Relaxed structures from a DFT study of Zr(NEtMe)4 adsorbed on α-quartz SiO2(0001) with 9.7 geminal silanols per nm²

They can include metastable forms and reference structures, such as a clean host or a free molecule. Learned potentials proposed many of the starting structures, and made any amorphous part.

A slab (C12H60N4O84Si35Zr), relaxed in r2SCAN+rVV10 with the first 56 atoms held:
196
Lattice="12.8783 0 0 -6.4392 11.153 0 0 0 33" pbc="T T F"
O 4.898 0.035 5
H 0.004 0.703 5.009
O 0.299 1.628 5
H 8.283 2.296 5.009
O 8.578 3.221 5
H 3.683 3.89 5.009
O 3.978 4.815 5
H -0.916 5.483 5.009
O -0.621 6.408 5
H 7.363 7.076 5.009
O 7.658 8.001 5
H 2.764 8.669 5.009
O 3.058 9.595 5
H -1.836 10.263 5.009
H 6.634 0.006 5.192
H 2.035 1.599 5.192
H 10.314 3.192 5.192
H 5.714 4.786 5.192
H 1.115 6.379 5.192
H -3.485 7.972 5.192
H 4.794 9.565 5.192
O 7.541 0.274 5.441
O 2.942 1.867 5.441
O -1.658 3.46 5.441
O 6.621 5.053 5.441
O 2.022 6.647 5.441
O -2.578 8.24 5.441
O 5.701 9.833 5.441
Si 4.106 0.968 6.098
Si -0.493 2.562 6.098
Si 7.786 4.155 6.098
Si 3.187 5.748 6.098
Si -1.413 7.341 6.098
Si 6.866 8.935 6.098
Si 2.267 10.528 6.098
O 9.677 0.513 6.697
O 5.077 2.107 6.697
O 0.478 3.7 6.697
O 8.757 5.293 6.697
O 4.157 6.887 6.697
O -0.442 8.48 6.697
O -5.042 10.073 6.697
O -0.869 1.538 7.291
O 7.41 3.131 7.291
O 2.81 4.724 7.291
O -1.789 6.317 7.291
O 6.49 7.911 7.291
O 1.891 9.504 7.291
O -2.709 11.097 7.291
Si 10.744 0.739 7.89
Si 6.144 2.333 7.89
Si 1.545 3.926 7.89
Si -3.054 5.519 7.89
Si 5.224 7.113 7.89
Si 0.625 8.706 7.89
Si -3.974 10.299 7.89
O 6.58 0.909 8.506
O 2.019 2.502 8.476
O 10.283 4.106 8.51
O 5.724 5.696 8.466
O 1.085 7.274 8.459
O -3.489 8.886 8.491
O 4.787 10.473 8.482
O 10.08 1.58 9.103
O 5.461 3.172 9.086
O 0.869 4.751 9.098
O 9.142 6.366 9.091
O 4.551 7.946 9.095
O -0.056 9.532 9.1
O -4.656 11.131 9.096
Si 1.752 1.477 9.695
Si 10.047 3.069 9.73
Si 5.43 4.669 9.676
Si 0.82 6.252 9.68
Si -3.758 7.856 9.706
Si 4.512 9.442 9.694
Si -0.12 11.022 9.716
O 3.969 4.91 10.312
O -0.639 6.436 10.347
O 3.05 9.653 10.343
O 4.875 0.032 10.428
O 0.31 1.693 10.384
O 8.599 3.252 10.433
O 7.684 8.1 10.404
O 7.476 0.111 10.821
O 2.904 1.706 10.803
O -1.671 3.321 10.831
O 6.569 4.888 10.802
O 1.962 6.531 10.784
O -2.613 8.075 10.829
O 5.642 9.679 10.829
Si 3.276 5.856 11.426
Si 4.167 1.014 11.511
Si -0.362 2.648 11.508
Si 7.844 4.203 11.505
Si -1.318 7.369 11.476
Si 6.939 9.013 11.509
Si 2.35 10.591 11.456
O 9.859 0.538 11.95
O 4.347 6.973 11.895
O 5.273 2.082 11.979
O 0.719 3.712 12.032
O 8.903 5.315 12.004
O -0.215 8.431 11.975
O -4.921 10.139 12.072
O 2.876 5.048 12.746
O -0.857 1.792 12.793
O 7.355 3.417 12.831
O -1.767 6.527 12.785
O 6.5 8.151 12.808
O 1.93 9.754 12.774
O 3.676 0.236 12.851
Si 10.774 0.877 13.24
Si 5.216 7.256 13.232
Si 6.1 2.501 13.31
Si 1.71 4.051 13.31
Si -3.03 5.642 13.274
Si 0.691 8.834 13.255
Si -3.931 10.389 13.328
O 5.896 5.973 13.941
O -3.087 9.119 13.869
O 5.08 10.768 13.943
O -2.325 4.382 13.996
O 1.424 7.625 14.035
O 6.87 1.276 14.055
O 2.42 2.874 14.069
H 10.144 3.507 14.145
H -0.209 4.911 14.12
H 5.452 5.115 14.108
H 1.082 6.702 14.133
H -3.5 8.261 14.106
H 4.664 9.899 14.127
H 6.489 0.383 14.156
H 8.878 1.558 14.245
H 4.099 3.163 14.172
O 0.742 5.046 14.246
H 3.333 7.965 14.226
O 4.29 8.158 14.242
H -1.218 9.532 14.156
O -0.269 9.757 14.209
O 9.837 1.735 14.279
O 5.09 3.348 14.263
H 8.002 6.406 14.278
O 8.96 6.567 14.302
H -5.848 10.944 14.301
O -4.9 10.963 14.556
H 1.661 2.268 15.412
H -0.512 3.066 15.411
H -0.614 1.308 15.583
H 6.653 7.882 15.655
H -1.379 10.877 15.903
H 3.848 0.974 16.089
C -0.273 2.225 16.066
H -4.634 8.516 16.102
H -2.201 7.874 16.169
N 1.173 2.15 16.346
H 1.382 4.229 16.505
C 7.226 8.348 16.467
H -0.734 8.8 16.512
C 4.371 0.166 16.626
H 3.697 3.262 16.551
H 4.251 11.031 16.615
H 4.77 8.621 16.828
N 6.612 9.588 16.913
H -0.834 2.34 16.994
C -1.585 8.294 16.966
Zr -4.896 11.11 17.011
C 1.609 3.347 17.112
N -3.013 10.352 17.154
H 7.294 7.606 17.279
H 4.971 0.645 17.413
C 3.083 3.307 17.451
C 5.293 9.342 17.471
H -1.199 7.468 17.567
C 4.443 10.592 17.596
C -2.407 9.231 17.847
H 1.01 3.41 18.02
H 3.358 4.212 17.997
H 3.319 2.45 18.087
H 3.481 10.351 18.052
H 11.371 0.188 18.221
H -3.204 8.648 18.316
H 5.389 8.857 18.459
H -1.771 9.606 18.665
N 1.057 0.514 18.946
H -0.19 2.181 18.965
H -4.712 9.682 19.228
C 0.306 1.514 19.673
C -5.002 10.562 19.814
H 1.945 2.861 20.128
H -0.506 1.022 20.237
H -5.849 10.246 20.44
H -4.156 10.794 20.472
C 1.138 2.344 20.648
H 0.513 3.088 21.148
H 1.584 1.715 21.42

A slab (C12H60N4O84Si35Zr), relaxed in r2SCAN+rVV10 with the first 56 atoms held:
196
Lattice="12.8783 0 0 -6.4392 11.153 0 0 0 33" pbc="T T F"
O 4.898 0.035 5
H 0.004 0.703 5.009
O 0.299 1.628 5
H 8.283 2.296 5.009
O 8.578 3.221 5
H 3.683 3.89 5.009
O 3.978 4.815 5
H -0.916 5.483 5.009
O -0.621 6.408 5
H 7.363 7.076 5.009
O 7.658 8.001 5
H 2.764 8.669 5.009
O 3.058 9.595 5
H -1.836 10.263 5.009
H 6.634 0.006 5.192
H 2.035 1.599 5.192
H 10.314 3.192 5.192
H 5.714 4.786 5.192
H 1.115 6.379 5.192
H -3.485 7.972 5.192
H 4.794 9.565 5.192
O 7.541 0.274 5.441
O 2.942 1.867 5.441
O -1.658 3.46 5.441
O 6.621 5.053 5.441
O 2.022 6.647 5.441
O -2.578 8.24 5.441
O 5.701 9.833 5.441
Si 4.106 0.968 6.098
Si -0.493 2.562 6.098
Si 7.786 4.155 6.098
Si 3.187 5.748 6.098
Si -1.413 7.341 6.098
Si 6.866 8.935 6.098
Si 2.267 10.528 6.098
O 9.677 0.513 6.697
O 5.077 2.107 6.697
O 0.478 3.7 6.697
O 8.757 5.293 6.697
O 4.157 6.887 6.697
O -0.442 8.48 6.697
O -5.042 10.073 6.697
O -0.869 1.538 7.291
O 7.41 3.131 7.291
O 2.81 4.724 7.291
O -1.789 6.317 7.291
O 6.49 7.911 7.291
O 1.891 9.504 7.291
O -2.709 11.097 7.291
Si 10.744 0.739 7.89
Si 6.144 2.333 7.89
Si 1.545 3.926 7.89
Si -3.054 5.519 7.89
Si 5.224 7.113 7.89
Si 0.625 8.706 7.89
Si -3.974 10.299 7.89
O 6.614 0.911 8.475
O 2.009 2.507 8.496
O 10.357 4.107 8.455
O 5.668 5.688 8.497
O 1.091 7.302 8.533
O -3.504 8.87 8.463
O 4.759 10.463 8.472
O 10.086 1.578 9.098
O 5.459 3.163 9.097
O 0.876 4.768 9.101
O 9.14 6.343 9.094
O 4.538 7.943 9.094
O -0.071 9.551 9.084
O -4.634 11.133 9.103
Si 1.757 1.472 9.711
Si 10.068 3.084 9.669
Si 5.413 4.654 9.715
Si 0.842 6.251 9.739
Si -3.781 7.845 9.68
Si 4.491 9.437 9.69
Si -0.103 11.042 9.692
O 8.6 3.331 10.274
O 7.641 8.06 10.34
O 4.902 0.122 10.397
O 0.297 1.647 10.386
O 3.978 4.84 10.435
O -0.609 6.437 10.441
O 3.037 9.634 10.37
O 7.486 0.131 10.802
O 2.894 1.729 10.834
O -1.683 3.306 10.811
O 6.572 4.893 10.814
O -2.63 8.09 10.787
O 5.637 9.695 10.795
O 1.986 6.459 10.867
Si 7.903 4.227 11.421
Si 4.204 1.07 11.508
Si -0.414 2.583 11.492
Si -1.353 7.415 11.495
Si 6.935 9.002 11.451
Si 2.336 10.593 11.464
Si 3.283 5.78 11.56
O 8.953 5.341 11.924
O -4.862 10.114 11.913
O 9.85 0.53 11.96
O 5.254 2.159 12.046
O 0.702 3.611 12.037
O -0.287 8.527 11.977
O 4.348 6.861 12.081
O 7.548 3.297 12.685
O 3.721 0.223 12.808
O -0.906 1.786 12.808
O -1.861 6.662 12.836
O 6.507 8.206 12.772
O 1.87 9.806 12.799
O 2.781 4.941 12.864
Si -4.012 10.502 13.229
Si 10.72 0.878 13.279
Si 6.212 2.602 13.291
Si 1.46 4.16 13.35
Si -3.129 5.744 13.275
Si 5.35 7.199 13.343
Si 0.606 8.916 13.271
O -2.37 4.503 14.013
O 6.085 5.997 14.047
O 1.295 7.685 14.048
O 5.019 10.796 14.017
H 0.522 0.099 14.146
O 1.473 0.325 14.147
H 6.454 0.422 14.097
O 6.815 1.329 14.116
H 10.113 3.619 14.138
H -0.502 4.978 14.077
O 0.449 5.201 14.099
H 0.874 6.797 14.108
O -3.366 9.269 14.055
H 4.683 9.877 14.14
H 8.823 1.612 14.233
H 5.682 4.649 14.178
H 7.777 6.369 14.196
O 8.755 6.596 14.234
H -3.777 8.384 14.154
H -1.295 9.648 14.194
O -0.343 9.847 14.235
O 9.783 1.779 14.274
H 1.706 2.071 14.276
O 5.441 3.616 14.259
H 3.46 7.997 14.26
O 4.411 8.174 14.318
O 1.913 3.02 14.448
H -0.776 1.853 15.473
H 4.351 2.706 15.52
H 4.809 0.376 15.818
H 3.056 0.692 15.773
H 4.005 5.036 15.799
H -0.271 3.431 16.014
H 2.326 6.907 16.062
C 3.976 0.866 16.33
C -0.514 2.42 16.376
H -0.072 6.39 16.406
H 6.299 2.057 16.478
N 4.221 2.319 16.468
H 4.711 6.417 16.584
H 6.442 11.043 16.585
C 3.951 5.647 16.708
H 10.341 3.047 16.806
C 2.572 6.243 16.9
N 0.673 1.841 16.985
H 5.753 3.635 17.004
N 1.566 5.202 17.022
C 5.555 2.568 17.096
Zr 2.14 3.245 17.089
C 0.251 5.762 17.248
H 3.87 0.413 17.315
C 11.148 2.498 17.293
C 0.498 0.461 17.381
H -0.5 4.984 17.394
H 10.774 1.501 17.529
H 4.236 5.039 17.576
H -4.977 11.137 17.566
H 2.565 6.877 17.803
H 0.248 6.393 18.149
H -1.474 2.998 18.23
H -0.106 0.352 18.291
C 5.669 2.123 18.538
H 5.527 1.048 18.654
H 6.673 2.356 18.896
H 2.53 1.127 19.114
N 2.494 3.233 19.114
H 4.95 2.643 19.166
H 2.168 5.25 19.481
C 2.491 1.964 19.816
C 2.471 4.361 20.036
H 4.574 4.897 20.007
H 1.579 1.843 20.419
H 3.351 1.845 20.489
C 3.801 4.64 20.734
H 1.697 4.186 20.802
H 4.15 3.781 21.309
H 3.695 5.479 21.425

A slab (C12H60N4O84Si35Zr), relaxed in r2SCAN+rVV10 with the first 56 atoms held:
196
Lattice="12.8783 0 0 -6.4392 11.153 0 0 0 33" pbc="T T F"
O 4.898 0.035 5
H 0.004 0.703 5.009
O 0.299 1.628 5
H 8.283 2.296 5.009
O 8.578 3.221 5
H 3.683 3.89 5.009
O 3.978 4.815 5
H -0.916 5.483 5.009
O -0.621 6.408 5
H 7.363 7.076 5.009
O 7.658 8.001 5
H 2.764 8.669 5.009
O 3.058 9.595 5
H -1.836 10.263 5.009
H 6.634 0.006 5.192
H 2.035 1.599 5.192
H 10.314 3.192 5.192
H 5.714 4.786 5.192
H 1.115 6.379 5.192
H -3.485 7.972 5.192
H 4.794 9.565 5.192
O 7.541 0.274 5.441
O 2.942 1.867 5.441
O -1.658 3.46 5.441
O 6.621 5.053 5.441
O 2.022 6.647 5.441
O -2.578 8.24 5.441
O 5.701 9.833 5.441
Si 4.106 0.968 6.098
Si -0.493 2.562 6.098
Si 7.786 4.155 6.098
Si 3.187 5.748 6.098
Si -1.413 7.341 6.098
Si 6.866 8.935 6.098
Si 2.267 10.528 6.098
O 9.677 0.513 6.697
O 5.077 2.107 6.697
O 0.478 3.7 6.697
O 8.757 5.293 6.697
O 4.157 6.887 6.697
O -0.442 8.48 6.697
O -5.042 10.073 6.697
O -0.869 1.538 7.291
O 7.41 3.131 7.291
O 2.81 4.724 7.291
O -1.789 6.317 7.291
O 6.49 7.911 7.291
O 1.891 9.504 7.291
O -2.709 11.097 7.291
Si 10.744 0.739 7.89
Si 6.144 2.333 7.89
Si 1.545 3.926 7.89
Si -3.054 5.519 7.89
Si 5.224 7.113 7.89
Si 0.625 8.706 7.89
Si -3.974 10.299 7.89
O 6.589 0.909 8.5
O 2.014 2.502 8.478
O 10.29 4.107 8.51
O 5.715 5.693 8.466
O 1.081 7.275 8.463
O -3.493 8.883 8.489
O 4.781 10.471 8.481
O 10.086 1.582 9.105
O 5.465 3.168 9.09
O 0.869 4.754 9.099
O 9.142 6.363 9.091
O 4.549 7.946 9.095
O -0.053 9.534 9.101
O -4.652 11.131 9.097
Si 1.756 1.475 9.699
Si 10.061 3.072 9.731
Si 5.433 4.666 9.679
Si 0.825 6.253 9.687
Si -3.758 7.853 9.704
Si 4.51 9.44 9.695
Si -0.111 11.025 9.712
O 3.975 4.889 10.328
O 4.885 0.043 10.422
O 0.315 1.679 10.395
O 8.615 3.26 10.438
O -0.624 6.442 10.374
O 7.679 8.083 10.4
O 3.053 9.652 10.357
O 7.483 0.115 10.819
O 2.914 1.713 10.798
O -1.653 3.321 10.829
O 6.581 4.894 10.792
O 1.98 6.531 10.779
O -2.61 8.079 10.821
O 5.646 9.678 10.823
Si 3.282 5.847 11.433
Si 4.176 1.019 11.507
Si -0.351 2.643 11.515
Si 7.858 4.218 11.5
Si -1.32 7.383 11.487
Si 6.944 9.01 11.499
Si 2.351 10.594 11.465
O 4.369 6.953 11.892
O 9.861 0.542 11.958
O 5.276 2.089 11.988
O 0.745 3.691 12.037
O 8.913 5.333 12.002
O -0.23 8.459 11.991
O -4.902 10.132 12.038
O 3.683 0.232 12.838
O -0.856 1.802 12.807
O 7.365 3.438 12.827
O 2.87 5.058 12.761
O -1.777 6.554 12.801
O 6.503 8.165 12.809
O 1.924 9.765 12.786
Si 10.771 0.89 13.248
Si 5.226 7.259 13.23
Si 6.121 2.51 13.306
Si 1.704 4.061 13.331
Si -3.035 5.659 13.284
Si 0.685 8.843 13.271
Si -3.935 10.394 13.311
O -3.105 9.126 13.88
O 6.919 1.286 14.025
O -2.317 4.402 14
O 5.92 5.994 13.962
O 1.422 7.62 14.026
O 5.069 10.783 13.96
O 2.417 2.916 14.135
H -0.244 4.893 14.093
H 5.489 5.128 14.127
H 1.064 6.703 14.124
H -3.524 8.275 14.129
H 4.652 9.912 14.121
H 6.546 0.392 14.15
H 8.876 1.583 14.246
H 4.136 3.181 14.205
H 10.159 3.524 14.153
O 0.702 5.054 14.23
H 3.324 7.955 14.202
O 4.28 8.156 14.223
H -1.208 9.55 14.21
O 9.836 1.758 14.281
O 5.126 3.354 14.277
H 7.982 6.395 14.279
O 8.939 6.564 14.317
O -0.256 9.757 14.254
H -5.874 10.982 14.252
O -4.924 11.001 14.497
H 4.894 0.335 15.382
H -0.605 2.007 15.648
H 1.719 2.489 15.574
H 6.661 8.141 15.666
H 3.534 1.355 15.753
C 4.244 0.646 16.204
H -0.291 3.663 16.164
H 2.783 4.647 16.204
H -4.695 8.727 16.318
C -0.14 2.615 16.425
H 10.761 0.391 16.491
N 1.291 2.278 16.521
H 4.606 9.076 16.478
C 7.118 8.59 16.558
H -1.195 9.407 16.675
N -2.864 10.668 16.819
Zr 1.603 0.033 16.939
H 4.87 1.211 16.916
H 1.237 5.084 16.93
N 6.492 9.853 16.901
C 2.183 4.576 17.112
H -3.009 7.873 17.336
C 5.098 9.676 17.254
H -0.635 2.41 17.376
H 7.068 7.854 17.373
C -1.923 9.75 17.425
C 4.346 10.982 17.425
C 1.995 3.123 17.521
H 2.977 2.677 17.697
H 3.316 10.787 17.726
H 2.704 5.106 17.912
C -2.587 8.551 18.079
H 11.239 0.457 18.196
H 5.025 9.08 18.181
H -1.333 10.295 18.182
H 1.442 3.043 18.46
H -1.854 7.99 18.66
H -3.387 8.869 18.753
N 1.624 0.264 19.002
H 3.642 0.86 18.992
H 6.254 10.49 19.438
C 2.816 0.724 19.692
H -0.544 1.786 19.863
C -5.865 11.081 19.952
H 2.67 1.679 20.214
H -3.3 11.142 20.445
C -0.089 1.135 20.614
H -5.446 10.434 20.74
H 0.627 1.73 21.183
H 12.004 0.814 21.302

A slab (C12H60N4O84Si35Zr), relaxed in r2SCAN+rVV10 with the first 56 atoms held:
196
Lattice="12.8783 0 0 -6.4392 11.153 0 0 0 33" pbc="T T F"
O 4.898 0.035 5
H 0.004 0.703 5.009
O 0.299 1.628 5
H 8.283 2.296 5.009
O 8.578 3.221 5
H 3.683 3.89 5.009
O 3.978 4.815 5
H -0.916 5.483 5.009
O -0.621 6.408 5
H 7.363 7.076 5.009
O 7.658 8.001 5
H 2.764 8.669 5.009
O 3.058 9.595 5
H -1.836 10.263 5.009
H 6.634 0.006 5.192
H 2.035 1.599 5.192
H 10.314 3.192 5.192
H 5.714 4.786 5.192
H 1.115 6.379 5.192
H -3.485 7.972 5.192
H 4.794 9.565 5.192
O 7.541 0.274 5.441
O 2.942 1.867 5.441
O -1.658 3.46 5.441
O 6.621 5.053 5.441
O 2.022 6.647 5.441
O -2.578 8.24 5.441
O 5.701 9.833 5.441
Si 4.106 0.968 6.098
Si -0.493 2.562 6.098
Si 7.786 4.155 6.098
Si 3.187 5.748 6.098
Si -1.413 7.341 6.098
Si 6.866 8.935 6.098
Si 2.267 10.528 6.098
O 9.677 0.513 6.697
O 5.077 2.107 6.697
O 0.478 3.7 6.697
O 8.757 5.293 6.697
O 4.157 6.887 6.697
O -0.442 8.48 6.697
O -5.042 10.073 6.697
O -0.869 1.538 7.291
O 7.41 3.131 7.291
O 2.81 4.724 7.291
O -1.789 6.317 7.291
O 6.49 7.911 7.291
O 1.891 9.504 7.291
O -2.709 11.097 7.291
Si 10.744 0.739 7.89
Si 6.144 2.333 7.89
Si 1.545 3.926 7.89
Si -3.054 5.519 7.89
Si 5.224 7.113 7.89
Si 0.625 8.706 7.89
Si -3.974 10.299 7.89
O 6.611 0.912 8.486
O 2.019 2.506 8.484
O 10.296 4.1 8.486
O 5.696 5.692 8.482
O 1.097 7.287 8.487
O -3.501 8.879 8.485
O 4.784 10.473 8.484
O 10.064 1.575 9.094
O 5.468 3.168 9.097
O 0.867 4.759 9.096
O 9.143 6.357 9.094
O 4.55 7.947 9.097
O -0.061 9.539 9.092
O -4.65 11.133 9.097
Si 1.749 1.476 9.699
Si 10.027 3.068 9.7
Si 5.428 4.663 9.698
Si 0.826 6.253 9.699
Si -3.771 7.851 9.701
Si 4.51 9.442 9.697
Si -0.103 11.032 9.697
O 4.886 0.087 10.377
O 0.295 1.683 10.371
O 8.576 3.279 10.379
O 3.976 4.869 10.373
O -0.629 6.453 10.372
O 7.661 8.072 10.386
O 3.049 9.649 10.355
O 7.477 0.111 10.818
O 2.888 1.715 10.822
O -1.706 3.307 10.817
O 6.573 4.905 10.814
O 1.968 6.489 10.82
O -2.625 8.085 10.818
O 5.645 9.679 10.824
Si 4.183 1.029 11.49
Si -0.412 2.619 11.484
Si 7.869 4.225 11.484
Si 3.268 5.809 11.483
Si -1.329 7.399 11.481
Si 6.943 9.004 11.498
Si 2.346 10.588 11.467
O 9.849 0.54 11.957
O 5.259 2.12 11.993
O 0.66 3.708 11.998
O 8.94 5.319 11.989
O 4.336 6.904 11.989
O -0.249 8.489 11.973
O -4.882 10.106 12.023
O 3.732 0.203 12.803
O -0.869 1.784 12.789
O 7.414 3.401 12.798
O 2.82 4.98 12.796
O -1.775 6.577 12.8
O 6.492 8.162 12.8
O 1.917 9.751 12.782
Si 10.748 0.887 13.261
Si 6.172 2.485 13.283
Si 1.578 4.067 13.285
Si -3.023 5.666 13.283
Si 5.243 7.258 13.287
Si 0.661 8.853 13.264
Si -3.953 10.454 13.307
O 6.929 1.239 13.987
O 2.334 2.822 13.991
O -2.279 4.41 13.982
O 5.98 6.006 13.999
O 1.386 7.605 13.995
O -3.203 9.2 14.001
O 5.028 10.781 13.975
H 6.522 0.368 14.171
H 8.854 1.593 14.234
H 1.928 1.96 14.213
H 10.18 3.547 14.174
H 5.57 5.138 14.187
H 0.977 6.735 14.175
H -3.619 8.345 14.22
H 4.615 9.914 14.158
O 1.587 0.207 14.335
O 9.81 1.787 14.256
H 4.293 3.168 14.29
O 5.246 3.374 14.297
H -0.297 4.757 14.294
O 0.655 4.963 14.298
H 7.982 6.357 14.302
O 8.937 6.551 14.307
H 3.356 7.949 14.276
O 4.309 8.15 14.292
H -1.21 9.572 14.284
O -0.257 9.774 14.255
H 0.63 0.029 14.358
H -0.847 2.364 15.493
H 7.313 8.207 15.629
H 4.591 0.798 15.666
H 6.292 9.634 15.875
H 0.717 2.783 16.177
C -0.295 2.462 16.444
C 6.806 8.821 16.392
H 10.753 0.499 16.516
H 3.211 3.109 16.562
H -2.409 9.704 16.66
H -0.67 10.03 16.744
C 4.529 0.653 16.761
H -0.899 4.52 16.758
H 6.026 8.189 16.838
N -0.206 1.174 17.102
C -1.648 10.35 17.104
H 5.328 1.28 17.185
N 3.248 1.09 17.264
C -0.955 3.56 17.275
C 11.384 0.58 17.412
H -4.01 7.576 17.421
N -5.134 9.349 17.358
C 3.157 2.518 17.489
H 10.87 3.346 17.46
Zr 1.477 0.207 17.814
H 5.08 10.715 17.798
H 2.199 2.774 17.97
C -4.452 8.311 18.115
H 10.819 1.139 18.17
H 3.948 2.876 18.164
H -0.453 3.659 18.241
H -1.677 10.214 18.189
H -3.611 8.766 18.649
H 6.708 7.079 18.654
C 7.544 7.591 19.132
H 8.12 6.842 19.68
H 7.143 8.31 19.85
N 1.534 0.305 19.879
H 3.499 0.948 20.046
H 5.902 11.12 19.998
C 0.322 0.137 20.654
C 2.696 0.597 20.701
H -2.964 9.734 20.846
H 0.098 1.031 21.257
H 6.807 10.435 21.343
H 2.465 1.426 21.391
C -3.234 10.559 21.509
H -2.35 10.836 22.089
H -3.987 10.194 22.209

A slab (C12H60N4O84Si35Zr), relaxed in r2SCAN+rVV10 with the first 56 atoms held:
196
Lattice="12.8783 0 0 -6.4392 11.153 0 0 0 33" pbc="T T F"
O 4.898 0.035 5
H 0.004 0.703 5.009
O 0.299 1.628 5
H 8.283 2.296 5.009
O 8.578 3.221 5
H 3.683 3.89 5.009
O 3.978 4.815 5
H -0.916 5.483 5.009
O -0.621 6.408 5
H 7.363 7.076 5.009
O 7.658 8.001 5
H 2.764 8.669 5.009
O 3.058 9.595 5
H -1.836 10.263 5.009
H 6.634 0.006 5.192
H 2.035 1.599 5.192
H 10.314 3.192 5.192
H 5.714 4.786 5.192
H 1.115 6.379 5.192
H -3.485 7.972 5.192
H 4.794 9.565 5.192
O 7.541 0.274 5.441
O 2.942 1.867 5.441
O -1.658 3.46 5.441
O 6.621 5.053 5.441
O 2.022 6.647 5.441
O -2.578 8.24 5.441
O 5.701 9.833 5.441
Si 4.106 0.968 6.098
Si -0.493 2.562 6.098
Si 7.786 4.155 6.098
Si 3.187 5.748 6.098
Si -1.413 7.341 6.098
Si 6.866 8.935 6.098
Si 2.267 10.528 6.098
O 9.677 0.513 6.697
O 5.077 2.107 6.697
O 0.478 3.7 6.697
O 8.757 5.293 6.697
O 4.157 6.887 6.697
O -0.442 8.48 6.697
O -5.042 10.073 6.697
O -0.869 1.538 7.291
O 7.41 3.131 7.291
O 2.81 4.724 7.291
O -1.789 6.317 7.291
O 6.49 7.911 7.291
O 1.891 9.504 7.291
O -2.709 11.097 7.291
Si 10.744 0.739 7.89
Si 6.144 2.333 7.89
Si 1.545 3.926 7.89
Si -3.054 5.519 7.89
Si 5.224 7.113 7.89
Si 0.625 8.706 7.89
Si -3.974 10.299 7.89
O 6.59 0.909 8.499
O 2.018 2.503 8.479
O 10.288 4.109 8.515
O 5.715 5.693 8.465
O 1.086 7.274 8.46
O -3.492 8.886 8.493
O 4.788 10.474 8.484
O 10.081 1.581 9.102
O 5.462 3.168 9.088
O 0.868 4.752 9.098
O 9.138 6.367 9.089
O 4.555 7.948 9.097
O -0.056 9.532 9.099
O -4.656 11.131 9.096
Si 1.75 1.476 9.697
Si 10.05 3.069 9.732
Si 5.426 4.665 9.676
Si 0.822 6.252 9.681
Si -3.761 7.855 9.707
Si 4.516 9.443 9.697
Si -0.116 11.024 9.709
O 3.963 4.889 10.315
O 3.054 9.653 10.348
O 4.876 0.042 10.409
O 0.308 1.69 10.387
O 8.598 3.255 10.429
O -0.635 6.439 10.352
O 7.683 8.098 10.411
O 7.475 0.108 10.82
O 2.9 1.704 10.807
O -1.673 3.313 10.841
O 6.569 4.894 10.795
O 1.968 6.527 10.782
O -2.615 8.074 10.828
O 5.647 9.683 10.832
Si 3.275 5.841 11.427
Si 4.175 1.018 11.5
Si -0.364 2.639 11.517
Si 7.847 4.212 11.497
Si -1.321 7.371 11.478
Si 6.941 9.013 11.517
Si 2.348 10.589 11.459
O 4.364 6.946 11.884
O 9.852 0.54 11.955
O 5.277 2.092 11.964
O 0.717 3.701 12.046
O 8.909 5.322 11.995
O -0.226 8.443 11.979
O -4.911 10.132 12.082
O 3.706 0.223 12.837
O -0.855 1.776 12.801
O 7.356 3.435 12.827
O 2.866 5.048 12.753
O -1.767 6.528 12.787
O 6.49 8.154 12.813
O 1.926 9.75 12.775
Si 10.763 0.877 13.249
Si 5.211 7.249 13.231
Si 6.113 2.499 13.294
Si 1.708 4.043 13.324
Si -3.031 5.644 13.272
Si 0.686 8.831 13.258
Si -3.902 10.382 13.324
O -3.062 9.107 13.864
O 6.912 1.267 14
O -2.332 4.385 14
O 5.903 5.983 13.963
O 1.417 7.611 14.022
O 5.041 10.761 13.963
H 6.542 0.37 14.104
O 2.425 2.871 14.084
H 10.138 3.507 14.142
H -0.215 4.878 14.145
H 5.467 5.123 14.129
H 1.07 6.691 14.129
H -3.476 8.248 14.096
H 4.611 9.895 14.118
H 8.868 1.577 14.231
H 4.114 3.14 14.18
H 3.292 7.934 14.184
O 4.249 8.138 14.215
H -1.213 9.547 14.171
O -0.259 9.752 14.23
O 9.827 1.755 14.274
O 5.105 3.319 14.271
O 0.735 5.028 14.264
H 7.993 6.408 14.268
O 8.952 6.57 14.294
H -5.783 11.031 14.307
O -4.841 10.974 14.561
H 1.625 2.327 15.451
H -0.638 2.922 15.521
H 5.136 0.335 15.611
H -0.557 1.152 15.628
H 6.069 8.475 15.684
H 7.824 8.66 15.687
C -0.297 2.082 16.132
H 3.853 1.364 16.201
C 6.945 8.583 16.33
N 1.156 2.159 16.384
C 4.516 0.53 16.489
H 3.469 3.67 16.481
H -1.117 9.18 16.488
H 1.024 4.236 16.623
H -3.135 7.759 16.625
H 4.193 8.925 16.785
H 7.052 7.654 16.91
N -2.684 10.514 16.887
Zr 1.855 0.025 17.042
H 4.256 10.677 16.986
H -0.841 2.111 17.079
C 1.441 3.386 17.174
N 6.845 9.739 17.206
H 5.173 0.907 17.288
C -1.861 9.386 17.269
C 2.917 3.612 17.42
C -2.681 8.14 17.541
C 4.365 9.723 17.508
H 3.055 4.559 17.946
H 3.344 2.821 18.038
H -2.049 7.352 17.953
H 0.902 3.308 18.119
C 5.747 9.616 18.15
H -1.282 9.658 18.169
H -3.482 8.345 18.257
H 3.585 9.657 18.27
H 5.827 8.652 18.679
H 5.85 10.391 18.912
N 2.006 0.645 19.001
H 0.027 1.366 19.038
H 4.057 0.38 19.232
C 0.879 1.218 19.708
C 3.178 0.54 19.859
H 1.132 2.198 20.141
H 3.333 1.496 20.386
H -3.47 9.605 20.376
H 0.524 0.582 20.531
C -3.344 10.563 20.883
H -2.43 10.521 21.48
H -4.181 10.697 21.57
